Relaxed point defects in Al2SiO5 (P-1)

Each is one defect in a periodic cell, named by the atoms that it adds and removes. Nearby atoms may have rearranged, and its site needn't be the most stable one. Unless it was free, the lattice is the bulk crystal's, which may come from another functional.

One interstitial Ga atom (Al24GaO60Si12, charge +3), loosely relaxed in r2SCAN:
97
Lattice="5.5683 -2.2045 -7.5353 6.9454 6.9929 -0.0011 4.2025 -4.787 7.5352" pbc="T T T"
O 6.337 -2.615 -6.361
O 10.425 1.894 -5.472
Al 6.222 0.748 -5.293
Al 9.022 0.724 -5.332
O 7.588 -0.72 -5.139
Si 10.368 3.497 -5.044
O 4.938 -0.518 -4.778
Al 6.043 -2.03 -4.668
O 11.707 3.78 -4.172
O 9.085 3.866 -4.126
O 7.864 -3.262 -3.952
O 8.993 0.931 -3.464
O 6.355 0.99 -3.39
O 11.983 0.981 -3.414
Al 4.875 -0.116 -2.925
Al 10.532 -0.093 -2.913
O 6.171 -1.652 -2.841
O 11.777 -1.624 -2.795
Si 7.699 1.316 -2.523
Si 13.272 1.362 -2.487
O 3.62 -1.52 -2.395
O 9.179 -1.546 -2.415
Al 9.054 4.272 -2.275
Al 4.86 -2.89 -2.226
Al 7.579 -2.654 -2.206
Al 10.536 -2.827 -2.132
O 7.699 2.898 -2.079
O 13.233 2.935 -2.049
O 9.066 -4.075 -1.882
O 10.401 3.006 -1.78
O 4.854 3.024 -1.739
O 10.36 0.424 -1.182
O 2.122 0.472 -1.189
O 4.76 0.468 -1.186
O 7.781 0.437 -1.129
O 13.382 0.449 -1.147
Al 14.72 -0.98 -0.614
Al 3.55 -0.944 -0.625
Al 9.098 -0.913 -0.628
Si 9.034 -5.105 -0.488
O 7.609 -2.103 -0.473
O 13.175 -2.098 -0.49
Si 10.382 1.937 -0.542
Si 4.81 1.953 -0.492
O 9.008 4.885 -0.493
O 4.983 -2.128 -0.425
O 10.524 -2.13 -0.415
O 6.383 4.839 -0.4
O 11.732 2.141 0.336
O 7.731 -4.851 0.443
O 10.358 -4.814 0.408
O 6.142 2.143 0.433
O 9.101 2.114 0.447
Si 6.289 -1.908 0.504
Si 11.875 -1.894 0.471
Al 2.01 0.984 0.531
O 3.512 2.231 0.468
Si 7.731 5.076 0.497
Al 13.178 0.946 0.596
Al 7.579 0.962 0.601
O 3.324 -0.247 0.963
O 8.92 -0.42 1.107
O 11.919 -0.4 1.123
O 14.5 -0.428 1.098
O 6.345 -0.416 1.201
O 6.278 -3.005 1.722
O 11.837 -2.968 1.729
O 7.719 3.987 1.738
Al 11.807 2.857 2.039
O 9.018 -2.886 2.055
Al 7.641 -4.218 2.234
O 3.472 -2.976 2.167
Al 9.059 2.705 2.184
Al 6.287 2.945 2.172
O 13.074 1.562 2.344
O 7.537 1.562 2.383
Si 9.045 -1.301 2.491
Ga 3.514 0.147 2.699
O 4.881 1.561 2.792
O 10.53 1.639 2.794
Al 11.8 0.141 2.895
Al 6.399 0.139 2.951
O 10.388 -0.998 3.354
O 4.738 -1.101 3.531
O 7.776 -0.931 3.455
Si 3.494 -2.329 3.712
O 7.532 -3.844 4.06
O 9.135 3.354 4.135
O 4.807 -3.587 4.2
Al 10.531 1.924 4.646
O 11.779 0.562 4.743
Si 6.304 -3.406 5.015
O 9.216 0.675 5.151
Al 10.494 -0.736 5.311
Al 7.726 -0.534 5.289
O 6.333 -1.837 5.489
O 10.383 2.606 6.378

One interstitial Ga atom (Al24GaO60Si12, charge +1), loosely relaxed in r2SCAN:
97
Lattice="5.5683 -2.2045 -7.5353 6.9454 6.9929 -0.0011 4.2025 -4.787 7.5352" pbc="T T T"
O 6.377 -2.628 -6.419
O 10.403 1.837 -5.688
Al 9.035 0.495 -5.362
Al 6.245 0.723 -5.343
O 7.525 -0.655 -5.196
Si 10.377 3.463 -4.994
O 4.977 -0.514 -4.774
Al 6.261 -2.008 -4.657
O 11.812 3.921 -4.284
O 9.023 4.062 -4.186
O 7.741 -3.122 -4.12
O 8.925 0.783 -3.427
O 6.328 1.006 -3.369
O 11.931 0.878 -3.3
Ga 10.384 2.128 -3.199
Al 10.506 -0.424 -2.913
Al 4.915 -0.145 -2.948
O 6.222 -1.633 -2.784
Si 7.641 1.276 -2.48
Si 13.302 1.278 -2.457
O 3.633 -1.553 -2.384
O 9.209 -1.611 -2.369
Al 7.679 -2.773 -2.292
Al 8.996 4.398 -2.314
Al 10.468 -3.021 -2.218
Al 4.951 -2.831 -2.193
O 7.728 2.885 -2.12
O 13.221 2.884 -2.1
O 9.014 -4.033 -1.75
O 4.849 2.981 -1.763
O 10.452 3.063 -1.509
O 4.794 0.4 -1.18
O 10.348 0.451 -1.199
O 2.223 0.406 -1.13
O 7.787 0.41 -1.106
O 13.367 0.431 -1.077
Al 3.556 -0.96 -0.623
Al 9.105 -1.012 -0.616
Al 14.689 -0.998 -0.609
Si 9.021 -5.093 -0.485
O 7.615 -2.155 -0.501
O 13.168 -2.139 -0.505
Si 4.826 1.9 -0.53
O 8.977 4.88 -0.511
O 10.552 -2.165 -0.416
O 5 -2.139 -0.413
Si 10.419 1.877 -0.354
O 6.36 4.812 -0.422
O 10.372 -4.844 0.376
O 3.528 2.082 0.436
O 6.177 2.1 0.351
O 7.736 -4.877 0.49
Si 6.332 -1.944 0.486
Si 11.89 -1.928 0.483
O 9.092 2.078 0.535
O 11.769 2.119 0.463
Si 7.688 5.061 0.478
Al 2.012 0.938 0.588
Al 7.606 0.916 0.632
Al 13.21 0.927 0.673
O 8.929 -0.457 1.096
O 14.478 -0.468 1.11
O 3.372 -0.449 1.099
O 6.368 -0.439 1.138
O 11.889 -0.415 1.118
O 6.314 -2.991 1.742
O 11.891 -3.008 1.731
O 7.673 3.97 1.722
O 9.036 -2.896 2.048
O 3.453 -2.91 2.065
Al 6.234 2.864 2.071
Al 7.671 -4.25 2.26
Al 9.028 2.742 2.288
Al 11.836 2.936 2.254
O 7.495 1.53 2.373
O 13.098 1.588 2.388
Si 3.449 -1.318 2.486
Si 9.02 -1.319 2.496
O 4.96 1.636 2.766
O 10.521 1.671 2.788
Al 6.245 0.095 2.893
Al 11.732 0.203 2.875
O 4.799 -1.021 3.351
O 10.356 -0.985 3.353
O 7.732 -0.945 3.42
O 7.62 -3.87 4.096
O 8.983 3.12 4.117
O 4.972 -3.792 4.183
Al 10.486 2.046 4.636
O 6.185 0.467 4.746
O 11.706 0.579 4.761
Si 6.335 -3.508 5.023
O 9.179 0.644 5.161
Al 10.462 -0.721 5.291
Al 7.691 -0.569 5.266
O 6.331 -1.925 5.469
O 10.356 2.602 6.394

One interstitial Ga atom (Al24GaO60Si12, charge -1), loosely relaxed in r2SCAN:
97
Lattice="5.5683 -2.2045 -7.5353 6.9454 6.9929 -0.0011 4.2025 -4.787 7.5352" pbc="T T T"
O 6.489 -2.66 -6.292
Ga 11.484 5.057 -6.22
O 10.454 1.884 -5.393
Al 6.308 0.767 -5.344
Al 9.076 0.6 -5.244
O 7.554 -0.64 -5.124
Si 10.523 3.511 -4.978
O 10.523 -0.554 -4.742
O 5.006 -0.543 -4.747
Al 6.391 -2.11 -4.43
O 9.155 3.888 -4.087
O 7.807 -3.153 -4.012
O 11.865 3.66 -3.899
O 8.99 0.912 -3.399
O 6.357 0.996 -3.36
O 11.91 0.979 -3.346
Al 4.94 -0.158 -2.89
Al 10.493 -0.185 -2.897
O 6.249 -1.636 -2.682
Si 7.702 1.308 -2.487
Si 13.261 1.332 -2.519
O 9.223 -1.57 -2.312
O 3.657 -1.531 -2.342
Al 9.066 4.264 -2.287
Al 4.93 -2.925 -2.13
Al 10.499 -2.937 -2.087
Al 7.748 -2.805 -2.133
O 7.686 2.908 -2.071
O 13.308 2.886 -1.982
O 4.872 2.968 -1.774
O 10.388 3.033 -1.704
O 9.072 -4.013 -1.612
O 10.343 0.455 -1.152
O 2.216 0.437 -1.086
O 4.789 0.433 -1.136
O 13.28 0.434 -1.146
O 7.779 0.455 -1.094
Al 14.537 -0.998 -0.75
O 13.121 -2.275 -0.675
Al 9.188 -0.96 -0.572
Al 3.55 -0.948 -0.602
Si 4.843 1.945 -0.49
Si 10.351 1.949 -0.486
O 8.973 4.881 -0.49
Si 8.973 -5.195 -0.359
O 4.986 -2.143 -0.369
O 7.629 -2.083 -0.419
O 10.643 -2.091 -0.354
O 6.329 4.913 -0.397
O 10.451 -4.759 0.396
O 7.538 -4.637 0.426
O 6.172 2.174 0.407
O 11.677 2.233 0.401
Si 6.319 -1.902 0.524
Si 12.066 -1.783 0.523
O 3.566 2.14 0.503
O 9.065 2.133 0.49
Si 7.685 5.042 0.491
Al 2.076 1.023 0.644
Al 7.575 0.956 0.633
Al 12.997 0.98 0.574
O 13.701 -0.841 0.914
O 3.392 -0.434 1.134
O 8.882 -0.418 1.122
O 6.319 -0.389 1.154
O 11.57 -0.284 1.157
O 7.67 3.983 1.733
O 6.259 -2.931 1.808
O 11.958 -2.931 1.763
O 3.44 -2.891 2.067
O 9.042 -2.896 2.074
Al 7.614 -4.157 2.243
Al 11.798 2.931 2.226
O 13.076 1.548 2.339
Al 9.019 2.741 2.257
Al 6.251 2.911 2.264
O 7.506 1.543 2.383
Si 3.481 -1.311 2.525
Si 9.03 -1.297 2.488
O 10.507 1.674 2.757
Al 11.801 0.14 2.906
Al 6.19 0.15 2.922
O 4.815 -1.015 3.377
O 7.716 -0.955 3.385
O 10.359 -1.009 3.374
O 7.616 -3.899 4.102
O 4.994 -3.829 4.138
O 8.942 3.144 4.056
Al 10.471 2.035 4.547
O 6.177 0.522 4.736
O 11.756 0.541 4.735
Si 6.315 -3.521 5.026
O 9.182 0.617 5.074
Al 7.662 -0.615 5.181
Al 10.469 -0.715 5.278
O 6.321 -1.938 5.422
O 10.292 2.634 6.179

One interstitial Ga atom (Al24GaO60Si12, charge -3), loosely relaxed in r2SCAN:
97
Lattice="5.5683 -2.2045 -7.5353 6.9454 6.9929 -0.0011 4.2025 -4.787 7.5352" pbc="T T T"
O 6.019 -2.474 -6.401
O 10.408 1.888 -5.471
Al 9.039 0.509 -5.28
Al 6.232 0.729 -5.323
O 7.496 -0.664 -5.201
Si 10.382 3.479 -5.079
O 4.916 -0.504 -4.83
Al 6.259 -2.06 -4.665
O 10.63 -0.472 -4.665
O 9.07 3.832 -4.187
O 11.729 3.765 -4.223
O 7.809 -3.068 -4.098
O 8.962 0.877 -3.427
O 6.354 0.954 -3.41
O 11.954 1.036 -3.316
Al 4.851 -0.189 -3.049
O 6.145 -1.667 -2.866
Al 10.519 -0.128 -2.864
O 11.825 -1.614 -2.633
O 3.564 -1.606 -2.549
Si 7.667 1.27 -2.508
Si 13.316 1.309 -2.485
Al 11.81 3.993 -2.367
Al 9.021 4.167 -2.389
Al 7.659 -2.698 -2.269
O 9.207 -1.519 -2.314
Al 10.496 -2.901 -2.108
O 7.67 2.86 -2.144
O 13.295 2.902 -2.134
Al 6.295 4.058 -2.091
O 10.368 2.879 -1.892
O 9.007 -3.932 -1.678
O 4.897 2.973 -1.579
O 4.637 0.453 -1.457
O 2.112 0.421 -1.18
O 10.346 0.418 -1.125
O 13.38 0.445 -1.097
O 7.778 0.495 -1.058
Al 3.486 -1.121 -0.773
O 4.863 -2.484 -0.662
O 8.934 4.688 -0.701
Al 14.775 -0.953 -0.585
Al 9.053 -0.948 -0.578
Si 9.001 -5.039 -0.487
O 7.475 -2.025 -0.501
Si 10.401 1.949 -0.531
O 10.55 -2.148 -0.355
O 13.21 -2.098 -0.409
O 6.47 4.927 -0.372
Si 4.819 1.727 -0.323
O 10.336 -4.769 0.388
Si 6.019 -1.872 0.404
O 11.729 2.122 0.375
O 3.382 2.267 0.439
O 6.272 2.281 0.434
O 7.701 -4.863 0.467
Si 11.891 -1.921 0.53
O 9.153 2.189 0.489
Si 7.905 5.237 0.5
Al 1.931 0.962 0.554
Al 13.147 0.959 0.622
Al 7.674 1.074 0.716
O 2.591 -0.817 0.855
O 9.081 -0.397 1.141
O 11.915 -0.407 1.149
O 14.465 -0.413 1.102
Ga 4.805 -0.071 1.062
O 6.751 -0.31 1.466
O 6.262 -3.005 1.661
O 11.86 -2.967 1.794
O 7.777 4.126 1.759
O 9.015 -2.859 2.052
Al 7.624 -4.174 2.195
O 3.513 -2.873 2.155
Al 11.828 2.944 2.237
Al 6.331 2.995 2.219
Al 9.097 2.873 2.295
O 13.071 1.554 2.357
Si 9.033 -1.275 2.526
O 7.649 1.709 2.467
Si 3.641 -1.208 2.551
O 10.538 1.673 2.78
Al 11.747 0.17 2.898
Al 6.368 0.159 3.142
O 10.386 -1.003 3.374
O 7.839 -0.917 3.588
O 4.924 -1.097 3.68
O 7.54 -3.82 3.996
O 4.968 -3.793 4.178
O 9.046 3.14 4.157
Al 10.52 2.033 4.626
O 11.748 0.53 4.717
Si 6.323 -3.454 5.008
O 9.234 0.641 5.227
Al 7.76 -0.627 5.426
O 6.366 -1.901 5.57
O 10.364 2.667 6.375

One interstitial Ga atom (Al24GaO60Si12, charge -2, atomic moments summing to 0.6 μB), loosely relaxed in r2SCAN:
97
Lattice="5.5683 -2.2045 -7.5353 6.9454 6.9929 -0.0011 4.2025 -4.787 7.5352" pbc="T T T"
Ga 11.58 4.862 -6.35
O 6.646 -2.582 -6.184
O 10.44 1.879 -5.372
Al 6.313 0.772 -5.323
Al 9.077 0.621 -5.231
O 7.601 -0.576 -5.093
Si 10.542 3.514 -4.958
O 5.045 -0.524 -4.702
O 10.525 -0.549 -4.74
Al 6.386 -2.063 -4.41
O 9.157 3.892 -4.075
O 7.819 -3.129 -3.984
O 11.859 3.676 -3.871
O 9.008 0.918 -3.379
O 6.367 1.012 -3.333
O 11.907 0.982 -3.338
Al 10.5 -0.183 -2.895
Al 4.941 -0.148 -2.871
O 6.249 -1.627 -2.651
Si 7.716 1.311 -2.477
Si 13.262 1.333 -2.518
O 9.224 -1.57 -2.304
O 3.636 -1.527 -2.315
Al 9.031 4.286 -2.254
Al 4.918 -2.913 -2.115
Al 10.494 -2.939 -2.083
Al 7.746 -2.819 -2.118
O 7.693 2.905 -2.088
O 13.301 2.885 -1.969
O 4.835 2.931 -1.82
O 10.371 3.054 -1.676
O 9.078 -4.019 -1.597
O 13.291 0.426 -1.157
O 4.782 0.425 -1.125
O 2.216 0.471 -1.071
O 7.791 0.45 -1.088
O 10.349 0.456 -1.147
Al 14.567 -1.052 -0.766
O 13.118 -2.284 -0.686
Al 3.504 -0.954 -0.58
Al 9.19 -0.96 -0.571
O 6.279 4.724 -0.561
Si 4.836 1.945 -0.505
Si 10.357 1.95 -0.478
O 8.869 4.957 -0.467
O 4.977 -2.148 -0.356
O 7.629 -2.093 -0.411
O 10.649 -2.085 -0.356
Si 8.992 -5.235 -0.345
O 10.45 -4.753 0.42
O 7.563 -4.684 0.43
O 6.163 2.153 0.398
O 11.694 2.22 0.395
Si 6.316 -1.914 0.532
Si 12.079 -1.775 0.521
O 9.066 2.132 0.487
O 3.573 2.167 0.501
Si 7.497 5.144 0.51
Al 7.574 0.959 0.636
Al 13.036 0.965 0.573
Al 2.098 1.051 0.678
O 13.716 -0.835 0.894
O 3.462 -0.41 1.147
O 8.885 -0.42 1.12
O 6.331 -0.4 1.159
O 11.579 -0.282 1.15
O 7.641 3.997 1.719
O 6.277 -2.957 1.801
O 11.96 -2.909 1.765
O 3.443 -2.874 2.063
O 9.039 -2.904 2.077
Al 7.641 -4.231 2.247
Al 9.005 2.789 2.231
Al 11.803 2.93 2.221
O 13.07 1.54 2.339
Al 6.25 2.923 2.258
O 7.501 1.551 2.378
Si 3.477 -1.294 2.53
Si 9.019 -1.308 2.481
O 10.495 1.691 2.73
Al 11.816 0.134 2.893
Al 6.181 0.158 2.917
O 4.816 -1.013 3.384
O 7.704 -0.959 3.373
O 10.354 -1.017 3.355
O 8.931 3.163 4.035
O 7.608 -3.91 4.105
O 4.995 -3.831 4.127
Al 10.452 2.024 4.512
O 6.172 0.524 4.733
O 11.735 0.544 4.698
Si 6.31 -3.52 5.026
O 9.147 0.616 5.025
Al 10.451 -0.741 5.242
Al 7.654 -0.616 5.168
O 6.311 -1.934 5.412
O 10.293 2.638 6.128

One interstitial Ga atom (Al24GaO60Si12, atomic moments summing to 0.7 μB), loosely relaxed in r2SCAN:
97
Lattice="5.5683 -2.2045 -7.5353 6.9454 6.9929 -0.0011 4.2025 -4.787 7.5352" pbc="T T T"
O 6.479 -2.656 -6.297
Ga 11.501 5.107 -6.182
O 10.455 1.885 -5.401
Al 6.303 0.775 -5.305
Al 9.078 0.591 -5.246
O 7.543 -0.643 -5.132
Si 10.443 3.505 -5.01
O 4.998 -0.531 -4.75
O 10.526 -0.545 -4.744
Al 6.416 -2.101 -4.445
O 9.123 3.894 -4.084
O 7.812 -3.15 -4.023
O 11.828 3.703 -3.979
O 8.989 0.924 -3.408
O 6.356 0.993 -3.354
O 11.921 0.99 -3.343
Al 4.934 -0.153 -2.881
Al 10.495 -0.163 -2.903
O 6.241 -1.64 -2.702
Si 7.705 1.309 -2.485
Si 13.267 1.322 -2.504
O 3.653 -1.53 -2.353
O 9.218 -1.548 -2.331
Al 9.057 4.265 -2.279
Al 4.916 -2.928 -2.163
Al 7.73 -2.761 -2.167
Al 10.509 -2.9 -2.144
O 7.683 2.906 -2.063
O 13.302 2.891 -1.999
O 4.863 2.975 -1.763
O 9.074 -3.977 -1.69
O 10.389 3.03 -1.719
O 10.35 0.455 -1.153
O 2.218 0.439 -1.084
O 4.79 0.432 -1.133
O 7.784 0.447 -1.095
O 13.3 0.427 -1.121
O 13.103 -2.263 -0.664
Al 14.529 -1.039 -0.714
Al 3.556 -0.955 -0.607
Al 9.18 -0.954 -0.583
Si 9.017 -5.088 -0.475
Si 4.844 1.944 -0.485
Si 10.354 1.954 -0.491
O 8.978 4.88 -0.488
O 4.988 -2.145 -0.385
O 7.632 -2.111 -0.43
O 10.617 -2.113 -0.368
O 6.329 4.907 -0.377
O 10.401 -4.816 0.406
O 6.174 2.175 0.411
O 11.686 2.226 0.397
O 7.65 -4.765 0.46
Si 6.318 -1.901 0.509
Si 12.022 -1.815 0.521
O 3.561 2.14 0.505
O 9.075 2.135 0.495
Si 7.696 5.033 0.496
Al 12.955 0.938 0.589
Al 2.095 1.001 0.647
Al 7.583 0.961 0.632
O 13.715 -0.875 0.963
O 3.39 -0.437 1.131
O 6.325 -0.394 1.149
O 8.883 -0.422 1.117
O 11.573 -0.303 1.152
O 7.681 3.986 1.747
O 6.276 -2.959 1.774
O 11.939 -2.95 1.759
O 3.451 -2.896 2.076
O 9.041 -2.896 2.074
Al 11.802 2.927 2.23
Al 7.617 -4.15 2.266
O 13.083 1.545 2.332
Al 9.028 2.735 2.273
Al 6.259 2.915 2.263
O 7.513 1.545 2.386
Si 3.491 -1.314 2.52
Si 9.023 -1.295 2.487
O 10.516 1.669 2.775
Al 11.768 0.144 2.917
Al 6.201 0.163 2.913
O 4.824 -1.006 3.371
O 10.349 -1.008 3.38
O 7.714 -0.95 3.391
O 7.615 -3.889 4.109
O 8.966 3.133 4.091
O 4.989 -3.829 4.158
Al 10.478 2.034 4.586
O 6.186 0.539 4.73
O 11.748 0.544 4.752
Si 6.318 -3.511 5.036
O 9.191 0.63 5.104
Al 7.662 -0.611 5.187
Al 10.467 -0.721 5.289
O 6.311 -1.927 5.43
O 10.315 2.651 6.269

One interstitial Ga atom (Al24GaO60Si12, charge +2, atomic moments summing to 0.9 μB), loosely relaxed in r2SCAN:
97
Lattice="5.5683 -2.2045 -7.5353 6.9454 6.9929 -0.0011 4.2025 -4.787 7.5352" pbc="T T T"
O 6.314 -2.633 -6.396
O 10.471 1.953 -5.497
Al 9.091 0.845 -5.415
O 7.351 -0.669 -5.187
Si 10.377 3.546 -5.046
O 4.904 -0.539 -4.754
Al 6.066 -2.063 -4.655
O 10.647 -0.478 -4.694
Ga 8.835 -1.315 -4.176
O 11.703 3.79 -4.156
O 7.712 -3.188 -4.095
O 9.078 3.849 -4.128
O 8.968 0.861 -3.487
O 6.346 0.981 -3.371
O 12.022 1.078 -3.387
Al 4.898 -0.146 -2.911
O 6.194 -1.682 -2.804
O 11.742 -1.651 -2.76
Al 10.763 -0.035 -2.837
Si 7.685 1.312 -2.509
Si 13.353 1.325 -2.487
O 3.623 -1.546 -2.392
O 9.143 -1.598 -2.35
Al 9.038 4.258 -2.283
Al 10.476 -2.961 -2.176
Al 4.873 -2.915 -2.209
Al 7.601 -2.838 -2.158
O 7.69 2.891 -2.09
O 13.241 2.896 -2.022
O 10.399 2.996 -1.756
O 9.017 -4.006 -1.731
O 4.835 2.995 -1.721
O 10.37 0.436 -1.155
O 2.217 0.444 -1.108
O 4.785 0.421 -1.138
O 7.8 0.438 -1.123
O 13.363 0.435 -1.116
Al 3.536 -0.966 -0.649
Al 14.703 -0.963 -0.628
Al 9.091 -0.94 -0.61
Si 9.011 -5.078 -0.478
O 7.598 -2.116 -0.458
O 13.171 -2.122 -0.472
Si 4.831 1.921 -0.479
Si 10.401 1.955 -0.482
O 8.981 4.869 -0.512
O 4.975 -2.146 -0.408
O 10.524 -2.129 -0.424
O 6.348 4.822 -0.404
O 10.352 -4.814 0.393
O 6.166 2.156 0.421
O 11.741 2.164 0.4
O 7.717 -4.857 0.484
Si 6.297 -1.922 0.51
Si 11.858 -1.875 0.459
O 3.535 2.122 0.531
O 9.104 2.119 0.48
Si 7.695 5.057 0.467
Al 1.967 0.957 0.59
Al 7.599 0.97 0.621
Al 13.165 0.978 0.619
O 3.316 -0.493 1.09
O 8.922 -0.426 1.11
O 11.912 -0.394 1.134
O 14.495 -0.409 1.094
O 6.35 -0.411 1.164
O 11.839 -2.958 1.719
O 7.732 4.005 1.732
O 6.288 -2.992 1.756
O 3.476 -2.95 2.045
O 9.002 -2.882 2.063
Al 10.384 -4.035 2.222
Al 11.835 2.894 2.233
Al 6.332 2.961 2.199
Al 7.637 -4.24 2.275
Al 9.072 2.706 2.269
O 13.093 1.543 2.377
O 7.555 1.555 2.382
Si 3.448 -1.394 2.467
Si 9.012 -1.294 2.503
O 10.544 1.641 2.786
Al 6.3 0.146 2.924
Al 11.775 0.158 2.908
O 4.794 -1.015 3.366
O 10.362 -1.005 3.357
O 7.736 -0.917 3.447
O 7.617 -3.849 4.112
O 9.047 3.145 4.111
O 4.983 -3.792 4.178
Al 10.523 2.037 4.631
O 11.755 0.538 4.751
Si 6.331 -3.48 5.031
O 9.195 0.65 5.163
Al 10.467 -0.72 5.304
Al 7.698 -0.55 5.288
O 6.321 -1.888 5.48
O 10.368 2.618 6.396
